Relaxed crystal structures

LuMgPb (P-62m), no spin, relaxed in r2SCAN:
{"group": "P-62m", "cell": {"a": 7.703, "c": 4.417}, "sites": [["Lu", "3f", 0.4044, 0, 0], ["Mg", "3g", 0.7492, 0, 0.5], ["Pb", "1a", 0, 0, 0], ["Pb", "2d", "1/3", "2/3", 0.5]]}

LaMgGa (Imma), no spin, relaxed in r2SCAN:
{"group": "Imma", "cell": {"a": 6.127, "b": 5.773, "c": 8.148}, "sites": [["La", "4e", 0, 0.25, 0.1087], ["Mg", "4b", 0, 0, 0.5], ["Ga", "4d", 0.25, 0.25, 0.75]]}

LaMgAl (Pnma), no spin, relaxed in r2SCAN:
{"group": "Pnma", "cell": {"a": 7.891, "b": 4.897, "c": 8.307}, "sites": [["La", "4c", 0.0047, 0.25, 0.7092], ["Mg", "4c", 0.1765, 0.25, 0.08], ["Al", "4c", 0.2888, 0.25, 0.4066]]}

LaBeB (P63/mmc), relaxed in r2SCAN:
{"group": "P6_3/mmc", "cell": {"a": 3.669, "c": 8.478}, "sites": [["La", "2a", 0, 0, 0], ["Be", "2c", "1/3", "2/3", 0.25], ["B", "2d", "1/3", "2/3", 0.75]]}

ScMgAl (Cmmm), relaxed in r2SCAN:
{"group": "Cmmm", "cell": {"a": 4.732, "b": 14.805, "c": 3.464}, "sites": [["Sc", "4i", 0, 0.3293, 0], ["Mg", "2a", 0, 0, 0], ["Mg", "2c", 0.5, 0, 0.5], ["Al", "4j", 0, 0.1604, 0.5]]}

ScMgTl (Cmmm), relaxed in r2SCAN:
{"group": "Cmmm", "cell": {"a": 4.439, "b": 14.329, "c": 4.239}, "sites": [["Sc", "4i", 0, 0.3339, 0], ["Mg", "2a", 0, 0, 0], ["Mg", "2c", 0.5, 0, 0.5], ["Tl", "4j", 0, 0.1578, 0.5]]}

ScMgIn (P3m1), relaxed in r2SCAN:
{"group": "P3m1", "cell": {"a": 4.945, "c": 6.271}, "sites": [["Mg", "1a", 0, 0, 0], ["Mg", "1b", "1/3", "2/3", 0.1841], ["Sc", "1c", "2/3", "1/3", 0.3642], ["In", "1a", 0, 0, 0.4864], ["Sc", "1b", "1/3", "2/3", 0.6857], ["In", "1c", "2/3", "1/3", 0.8764]]}

ScMgIn (P63/mmc), relaxed in PBEsol:
{"group": "P6_3/mmc", "cell": {"a": 4.959, "c": 6.062}, "sites": [["Sc", "2c", "1/3", "2/3", 0.25], ["Mg", "2a", 0, 0, 0], ["In", "2d", "1/3", "2/3", 0.75]]}

ScMgIn (I4mm), relaxed in PBEsol:
{"group": "I4mm", "cell": {"a": 3.217, "c": 12.827}, "sites": [["Sc", "2a", 0, 0, 0], ["Mg", "2a", 0, 0, 0.3228], ["In", "2a", 0, 0, 0.6594]]}

ScMgIn (P3m1), no spin, relaxed in r2SCAN:
{"group": "P3m1", "cell": {"a": 4.949, "c": 6.264}, "sites": [["Sc", "1a", 0, 0, 0], ["Sc", "1b", "1/3", "2/3", 0.321], ["Mg", "1a", 0, 0, 0.5016], ["Mg", "1c", "2/3", "1/3", 0.6855], ["In", "1b", "1/3", "2/3", 0.8086], ["In", "1c", "2/3", "1/3", 0.1989]]}

LaMgIn (P63/mmc), no spin, relaxed in r2SCAN:
{"group": "P6_3/mmc", "cell": {"a": 5.436, "c": 6.701}, "sites": [["La", "2c", "1/3", "2/3", 0.25], ["Mg", "2a", 0, 0, 0], ["In", "2d", "1/3", "2/3", 0.75]]}

ScMgIn (Cmmm), relaxed in r2SCAN:
{"group": "Cmmm", "cell": {"a": 4.765, "b": 14.957, "c": 3.748}, "sites": [["Sc", "4i", 0, 0.3326, 0], ["Mg", "2a", 0, 0, 0], ["Mg", "2c", 0.5, 0, 0.5], ["In", "4j", 0, 0.1583, 0.5]]}
